Relaxed crystal structures

TlCu7Se4 (Cm), relaxed in r2SCAN:
{"group": "Cm", "cell": {"a": 14.746, "b": 3.901, "c": 10.432, "beta": 134.67}, "sites": [["Tl", "2a", 0, 0, 0], ["Cu", "2a", 0.0079, 0, 0.3874], ["Cu", "2a", 0.2024, 0, 0.8612], ["Cu", "2a", 0.3556, 0, 0.337], ["Cu", "2a", 0.6048, 0, 0.6276], ["Cu", "2a", 0.6661, 0, 0.4566], ["Cu", "2a", 0.7696, 0, 0.0903], ["Cu", "2a", 0.9661, 0, 0.5909], ["Se", "2a", 0.2353, 0, 0.6578], ["Se", "2a", 0.4171, 0, 0.1702], ["Se", "2a", 0.553, 0, 0.8014], ["Se", "2a", 0.7467, 0, 0.3198]]}

KCuSe (P4/nmm), relaxed in r2SCAN:
{"group": "P4/nmm", "origin": 1, "cell": {"a": 4.291, "c": 7.43}, "sites": [["Cu", "2a", 0, 0, 0], ["Se", "2c", 0, 0.5, 0.1868], ["K", "2c", 0, 0.5, 0.6639]]}

LiCuSe (P4/nmm), relaxed in r2SCAN:
{"group": "P4/nmm", "origin": 1, "cell": {"a": 4.118, "c": 5.865}, "sites": [["Cu", "2a", 0, 0, 0], ["Li", "2b", 0, 0, 0.5], ["Se", "2c", 0, 0.5, 0.2456]]}

LiCuSe (P4/nmm), relaxed in r2SCAN:
{"group": "P4/nmm", "origin": 1, "cell": {"a": 3.855, "c": 6.368}, "sites": [["Cu", "2a", 0, 0, 0], ["Se", "2c", 0, 0.5, 0.2533], ["Li", "2c", 0, 0.5, 0.6661]]}

NaCuSe (P4/nmm), relaxed in HSE06:
{"group": "P4/nmm", "origin": 1, "cell": {"a": 4.095, "c": 6.823}, "sites": [["Cu", "2a", 0, 0, 0], ["Se", "2c", 0, 0.5, 0.2232], ["Na", "2c", 0, 0.5, 0.6624]]}

BaCu2Se2 (I4/mmm), relaxed in r2SCAN:
{"group": "I4/mmm", "cell": {"a": 4.039, "c": 13.188}, "sites": [["Ba", "2a", 0, 0, 0], ["Cu", "4d", 0, 0.5, 0.25], ["Se", "4e", 0, 0, 0.3621]]}

NaCuSe (F-43m), relaxed in r2SCAN:
{"group": "F-43m", "cell": {"a": 6.049}, "sites": [["Se", "4a", 0, 0, 0], ["Na", "4b", 0.5, 0.5, 0.5], ["Cu", "4c", 0.25, 0.25, 0.25]]}

AgCuSe (P4/nmm), relaxed in r2SCAN:
{"group": "P4/nmm", "origin": 1, "cell": {"a": 4.127, "c": 6.184}, "sites": [["Cu", "2a", 0, 0, 0], ["Se", "2c", 0, 0.5, 0.2481], ["Ag", "2c", 0, 0.5, 0.6908]]}

LiAgCu2Se2 (P4mm), relaxed in r2SCAN:
{"group": "P4mm", "cell": {"a": 4.003, "c": 6.323}, "sites": [["Cu", "2c", 0.5, 0, 0], ["Se", "1a", 0, 0, 0.2487], ["Se", "1b", 0.5, 0.5, 0.7566], ["Ag", "1a", 0, 0, 0.6774], ["Li", "1b", 0.5, 0.5, 0.3401]]}

NaAgCu2Se2 (P4mm), relaxed in r2SCAN:
{"group": "P4mm", "cell": {"a": 4.102, "c": 6.434}, "sites": [["Cu", "2c", 0.5, 0, 0], ["Se", "1a", 0, 0, 0.2524], ["Se", "1b", 0.5, 0.5, 0.7882], ["Ag", "1a", 0, 0, 0.6824], ["Na", "1b", 0.5, 0.5, 0.354]]}

LiAgCu2Se2 (P4/nmm), relaxed in PBEsol:
{"group": "P4/nmm", "origin": 1, "cell": {"a": 3.953, "c": 12.445}, "sites": [["Cu", "2a", 0, 0, 0], ["Cu", "2b", 0, 0, 0.5], ["Se", "2c", 0, 0.5, 0.1292], ["Li", "2c", 0, 0.5, 0.3374], ["Se", "2c", 0, 0.5, 0.6223], ["Ag", "2c", 0, 0.5, 0.8398]]}

NaAgCu2Se2 (P4/nmm), relaxed in r2SCAN:
{"group": "P4/nmm", "origin": 1, "cell": {"a": 4.046, "c": 13.167}, "sites": [["Cu", "2a", 0, 0, 0], ["Cu", "2b", 0, 0, 0.5], ["Se", "2c", 0, 0.5, 0.1167], ["Na", "2c", 0, 0.5, 0.3278], ["Se", "2c", 0, 0.5, 0.6154], ["Ag", "2c", 0, 0.5, 0.8355]]}
